Relaxed structures from a DFT study of SiH4 adsorbed on TiN(111), with a full layer of NH in the places of the next N

They can include metastable forms and reference structures, such as a clean host or a free molecule. Learned potentials proposed many of the starting structures, and made any amorphous part.

A slab (H16N48O12SiTi48), relaxed in rev-vdW-DF2 with the first 48 atoms held:
125
Lattice="10.362 0 0 -5.181 8.9737 0 0 0 27.0378" pbc="T T F"
O 1.727 0 5.007
O 6.908 0 5.007
O -0.863 1.496 5.007
O 4.317 1.496 5.007
O 1.727 2.991 5.007
O 6.908 2.991 5.007
O -0.863 4.487 5.007
O 4.317 4.487 5.007
O -3.454 5.982 5.007
O 1.727 5.982 5.007
O -0.863 7.479 5.007
O 4.317 7.479 5.007
Ti 3.454 0 5.958
Ti 8.635 0 5.958
Ti 0.863 1.496 5.958
Ti 6.045 1.496 5.958
Ti -1.727 2.991 5.958
Ti 3.454 2.991 5.958
Ti 0.863 4.487 5.958
Ti 6.045 4.487 5.958
Ti -1.727 5.982 5.958
Ti 3.454 5.982 5.958
Ti -4.317 7.479 5.958
Ti 0.863 7.479 5.958
N 0 0 7.18
N 5.181 0 7.18
N 2.591 1.496 7.18
N 7.772 1.496 7.18
N 0 2.991 7.18
N 5.181 2.991 7.18
N -2.591 4.487 7.18
N 2.591 4.487 7.18
N 0 5.982 7.18
N 5.181 5.982 7.18
N -2.591 7.479 7.18
N 2.591 7.479 7.18
Ti 1.727 0 8.401
Ti 6.908 0 8.401
Ti -0.863 1.496 8.401
Ti 4.317 1.496 8.401
Ti 1.727 2.991 8.401
Ti 6.908 2.991 8.401
Ti -0.863 4.487 8.401
Ti 4.317 4.487 8.401
Ti -3.454 5.982 8.401
Ti 1.727 5.982 8.401
Ti -0.863 7.479 8.401
Ti 4.317 7.479 8.401
N 3.454 0 9.624
N 8.635 0.001 9.624
N 0.864 1.496 9.624
N 6.045 1.496 9.624
N -1.727 2.992 9.624
N 3.454 2.992 9.624
N 0.864 4.488 9.624
N 6.044 4.487 9.624
N -1.727 5.983 9.624
N 3.454 5.983 9.624
N -4.317 7.479 9.624
N 0.864 7.478 9.624
Ti 0.001 0.002 10.851
Ti 5.181 0.002 10.851
Ti 2.591 1.496 10.851
Ti 7.773 1.498 10.851
Ti 0 2.992 10.851
Ti 5.182 2.993 10.851
Ti -2.591 4.488 10.851
Ti 2.591 4.489 10.853
Ti 0.001 5.984 10.853
Ti 5.183 5.984 10.851
Ti -2.59 7.48 10.851
Ti 2.591 7.479 10.853
N 1.727 0.001 12.069
N 6.908 0.001 12.068
N -0.863 1.497 12.068
N 4.318 1.496 12.068
N 1.727 2.991 12.068
N 6.908 2.992 12.069
N -0.863 4.487 12.068
N 4.318 4.488 12.068
N -3.454 5.983 12.068
N 1.727 5.983 12.071
N -0.863 7.48 12.068
N 4.319 7.479 12.068
Ti 3.456 0.001 13.301
Ti 8.639 0.006 13.296
Ti 0.866 1.5 13.301
Ti 6.048 1.497 13.301
Ti -1.725 2.996 13.301
Ti 3.458 2.991 13.296
Ti 0.866 4.491 13.304
Ti 6.044 4.489 13.301
Ti -1.729 5.986 13.296
Ti 3.455 5.986 13.304
Ti -4.318 7.482 13.301
Ti 0.866 7.48 13.304
N 0 0.001 14.383
N 5.182 0 14.385
N 2.591 1.497 14.383
N 7.773 1.496 14.383
N 0.001 2.993 14.385
N 5.181 2.992 14.383
N -2.59 4.489 14.383
N 2.592 4.486 14.38
N -0.002 5.983 14.38
N 5.18 5.983 14.385
N -2.59 7.478 14.383
N 2.592 7.481 14.379
H 2.589 1.487 15.407
H 7.77 1.491 15.407
H -0.003 2.986 15.409
H 5.177 2.982 15.407
H 2.608 4.442 15.401
H 7.764 4.482 15.407
H -0.048 5.975 15.401
H 5.175 5.976 15.409
H -2.597 7.47 15.407
H 2.609 7.51 15.402
H -0.003 8.965 15.409
H 5.177 8.97 15.407
H 1.023 4.768 17.365
H 3.133 5.987 17.363
H 1.023 7.204 17.364
Si 1.727 5.986 17.861
H 1.728 5.987 19.352

A slab (H16N48O12SiTi48), relaxed in vdW-DF2 with the first 48 atoms held:
125
Lattice="10.6041 0 0 -5.3021 9.1834 0 0 0 27.6696" pbc="T T F"
O 1.768 0 5.124
O 7.069 0 5.124
O -0.883 1.531 5.124
O 4.418 1.531 5.124
O 1.768 3.061 5.124
O 7.069 3.061 5.124
O -0.883 4.592 5.124
O 4.418 4.592 5.124
O -3.535 6.122 5.124
O 1.768 6.122 5.124
O -0.883 7.653 5.124
O 4.418 7.653 5.124
Ti 3.534 0 6.098
Ti 8.837 0 6.098
Ti 0.883 1.531 6.098
Ti 6.186 1.531 6.098
Ti -1.768 3.061 6.098
Ti 3.534 3.061 6.098
Ti 0.883 4.592 6.098
Ti 6.186 4.592 6.098
Ti -1.768 6.122 6.098
Ti 3.534 6.122 6.098
Ti -4.418 7.653 6.098
Ti 0.883 7.653 6.098
N 0 0 7.348
N 5.302 0 7.348
N 2.651 1.531 7.348
N 7.953 1.531 7.348
N 0 3.061 7.348
N 5.302 3.061 7.348
N -2.651 4.592 7.348
N 2.651 4.592 7.348
N 0 6.122 7.348
N 5.302 6.122 7.348
N -2.651 7.653 7.348
N 2.651 7.653 7.348
Ti 1.768 0 8.597
Ti 7.069 0 8.597
Ti -0.883 1.531 8.597
Ti 4.418 1.531 8.597
Ti 1.768 3.061 8.597
Ti 7.069 3.061 8.597
Ti -0.883 4.592 8.597
Ti 4.418 4.592 8.597
Ti -3.535 6.122 8.597
Ti 1.768 6.122 8.597
Ti -0.883 7.653 8.597
Ti 4.418 7.653 8.597
N 3.535 0 9.848
N 8.837 0 9.848
N 0.884 1.531 9.848
N 6.186 1.531 9.848
N -1.767 3.062 9.848
N 3.535 3.062 9.848
N 0.884 4.592 9.848
N 6.186 4.592 9.848
N -1.767 6.123 9.848
N 3.535 6.123 9.848
N -4.418 7.653 9.848
N 0.884 7.653 9.848
Ti 0.001 0.002 11.102
Ti 5.302 0.003 11.103
Ti 2.652 1.531 11.102
Ti 7.954 1.532 11.102
Ti 0 3.061 11.104
Ti 5.303 3.062 11.102
Ti -2.651 4.593 11.102
Ti 2.651 4.593 11.105
Ti 0.001 6.124 11.104
Ti 5.304 6.124 11.103
Ti -2.651 7.654 11.102
Ti 2.651 7.654 11.105
N 1.767 0 12.347
N 7.069 0.001 12.346
N -0.883 1.531 12.346
N 4.419 1.53 12.346
N 1.767 3.061 12.346
N 7.069 3.061 12.347
N -0.884 4.591 12.346
N 4.419 4.592 12.346
N -3.535 6.122 12.346
N 1.767 6.122 12.348
N -0.884 7.654 12.346
N 4.419 7.653 12.346
Ti 3.537 0.001 13.616
Ti 8.84 0.006 13.61
Ti 0.887 1.535 13.616
Ti 6.189 1.532 13.616
Ti -1.765 3.066 13.616
Ti 3.538 3.061 13.61
Ti 0.886 4.596 13.617
Ti 6.185 4.594 13.616
Ti -1.769 6.125 13.61
Ti 3.535 6.125 13.617
Ti -4.419 7.656 13.616
Ti 0.886 7.655 13.617
N -0.001 0.001 14.695
N 5.303 -0.001 14.697
N 2.652 1.531 14.695
N 7.954 1.531 14.695
N 0.001 3.063 14.697
N 5.302 3.061 14.695
N -2.651 4.593 14.695
N 2.652 4.59 14.692
N -0.002 6.123 14.692
N 5.301 6.122 14.697
N -2.651 7.652 14.695
N 2.652 7.655 14.692
H 2.651 1.526 15.714
H 7.953 1.526 15.714
H 0 3.061 15.717
H 5.298 3.055 15.714
H 2.667 4.555 15.709
H 7.949 4.589 15.714
H -0.04 6.118 15.709
H 5.294 6.118 15.717
H -2.655 7.646 15.714
H 2.667 7.681 15.71
H 0 9.175 15.717
H 5.298 9.181 15.714
H 1.069 4.915 17.761
H 3.161 6.124 17.767
H 1.068 7.331 17.768
Si 1.766 6.122 18.261
H 1.763 6.117 19.74
